Relaxed structures: Im-3m Li(100) on Fm-3m HoTe(100)

8 cells of Li(100) on 5 of HoTe(100), with [011] along [01-3]; the film is strained by −2.0% and −2.0% in the plane and +4.0% along its normal. The learned potential PET-MAD placed the film on the substrate, for up to three pairs of terminations. DFT then relaxed up to 6 Å on each side of the interface, with the rest of the substrate held and the rest of the film rigid, and the same atoms of each slab alone.

The interface (Ho20Li56Te20), relaxed in r2SCAN+rVV10:
96
Lattice="4.3053 8.6106 0 -8.6106 4.3053 0 0 0 36" pbc="T T F"
Te -4.296 4.272 6.575
Te 0.009 4.272 6.575
Te -4.296 8.577 6.575
Te 0.009 8.578 6.575
Te -4.296 12.883 6.575
Ho -2.144 2.12 7.265
Ho -6.449 6.425 7.265
Ho -2.144 6.425 7.265
Ho 2.161 6.425 7.265
Ho -2.144 10.73 7.265
Ho -4.297 4.268 9.682
Ho 0.009 4.268 9.682
Ho -4.297 8.573 9.682
Ho 0.009 8.573 9.682
Ho -4.297 12.879 9.682
Te -2.144 2.118 10.225
Te -6.449 6.424 10.225
Te -2.144 6.424 10.225
Te 2.161 6.424 10.225
Te -2.144 10.729 10.225
Te -4.3 4.267 12.867
Te 0.001 4.276 12.867
Te -4.298 8.579 12.869
Te 0.014 8.577 12.866
Te -4.296 12.891 12.867
Ho -2.145 2.121 13.531
Ho -6.449 6.436 13.507
Ho -2.155 6.428 13.507
Ho 2.169 6.425 13.507
Ho -2.146 10.723 13.507
Ho -4.307 4.302 15.847
Ho 0.035 4.284 15.847
Ho -0.02 8.57 15.846
Ho -4.289 12.858 15.847
Ho -4.298 8.58 15.858
Te -2.146 2.122 16.608
Te -6.473 6.429 16.589
Te -2.147 6.405 16.588
Te 2.162 6.45 16.588
Te -2.123 10.731 16.588
Li 0.028 1.8 18.613
Li -4.319 2.44 18.609
Li -1.824 4.296 18.612
Li 2.18 4.507 18.596
Li -4.529 6.451 18.595
Li -2.166 8.349 18.596
Li 1.838 8.56 18.61
Li -4.066 10.711 18.595
Li -6.451 4.273 20.063
Li 0.006 6.431 20.068
Li -4.3 8.582 20.648
Li 0.907 3.334 20.775
Li -3.356 5.177 20.774
Li 3.365 7.675 20.774
Li -0.901 9.529 20.777
Li -2.149 2.123 20.862
Li 2.139 5.454 22.323
Li -5.48 6.409 22.32
Li -2.13 7.402 22.322
Li -3.123 10.754 22.322
Li 0.153 1.045 22.422
Li -4.449 3.202 22.426
Li -1.072 4.424 22.425
Li 1.08 8.433 22.424
Li -2.149 2.124 24.268
Li 1.08 3.2 24.268
Li -6.454 4.277 24.268
Li -3.225 5.353 24.268
Li 0.004 6.429 24.268
Li 3.233 7.505 24.268
Li -4.301 8.582 24.268
Li -1.072 9.658 24.268
Li 0.002 1.052 26.018
Li -4.303 3.204 26.018
Li -1.074 4.281 26.018
Li 2.155 5.357 26.018
Li -5.38 6.433 26.018
Li -2.151 7.51 26.018
Li 1.078 8.586 26.018
Li -3.227 10.739 26.018
Li -2.151 2.134 27.782
Li 1.078 3.211 27.782
Li -6.456 4.287 27.782
Li -3.227 5.363 27.782
Li 0.002 6.44 27.782
Li 3.231 7.516 27.782
Li -4.304 8.592 27.782
Li -1.075 9.669 27.782
Li -0.001 1.06 29.694
Li -4.306 3.213 29.694
Li -1.077 4.289 29.694
Li 2.151 5.366 29.694
Li -5.383 6.442 29.694
Li -2.154 7.519 29.694
Li 1.075 8.595 29.694
Li -3.23 10.748 29.694

The strained slab of Im-3m Li(100) alone (Li56), relaxed in r2SCAN+rVV10:
56
Lattice="4.3053 8.6106 0 -8.6106 4.3053 0 0 0 24" pbc="T T F"
Li 0.003 1.046 6.449
Li -4.303 3.199 6.449
Li -1.074 4.275 6.449
Li 2.155 5.351 6.449
Li -5.379 6.427 6.449
Li -2.15 7.504 6.449
Li 1.079 8.58 6.449
Li -3.226 10.733 6.449
Li -2.149 2.12 8.322
Li 1.08 3.196 8.322
Li -6.455 4.273 8.322
Li -3.226 5.349 8.322
Li 0.003 6.425 8.322
Li 3.232 7.502 8.322
Li -4.302 8.578 8.322
Li -1.073 9.654 8.322
Li 0.004 1.041 10.153
Li -4.301 3.194 10.153
Li -1.072 4.27 10.153
Li 2.157 5.346 10.153
Li -5.377 6.423 10.153
Li -2.148 7.499 10.153
Li 1.081 8.575 10.153
Li -3.225 10.728 10.153
Li -2.147 2.115 12
Li 1.081 3.192 12
Li -6.453 4.268 12
Li -3.224 5.344 12
Li 0.005 6.421 12
Li 3.234 7.497 12
Li -4.3 8.573 12
Li -1.071 9.65 12
Li 0.003 1.043 13.75
Li -4.302 3.196 13.75
Li -1.073 4.272 13.75
Li 2.156 5.349 13.75
Li -5.378 6.425 13.75
Li -2.15 7.501 13.75
Li 1.079 8.578 13.75
Li -3.226 10.73 13.75
Li -2.15 2.126 15.514
Li 1.079 3.202 15.514
Li -6.455 4.279 15.514
Li -3.226 5.355 15.514
Li 0.003 6.431 15.514
Li 3.232 7.508 15.514
Li -4.302 8.584 15.514
Li -1.073 9.66 15.514
Li 0 1.052 17.426
Li -4.305 3.205 17.426
Li -1.076 4.281 17.426
Li 2.153 5.357 17.426
Li -5.382 6.434 17.426
Li -2.153 7.51 17.426
Li 1.076 8.586 17.426
Li -3.229 10.739 17.426
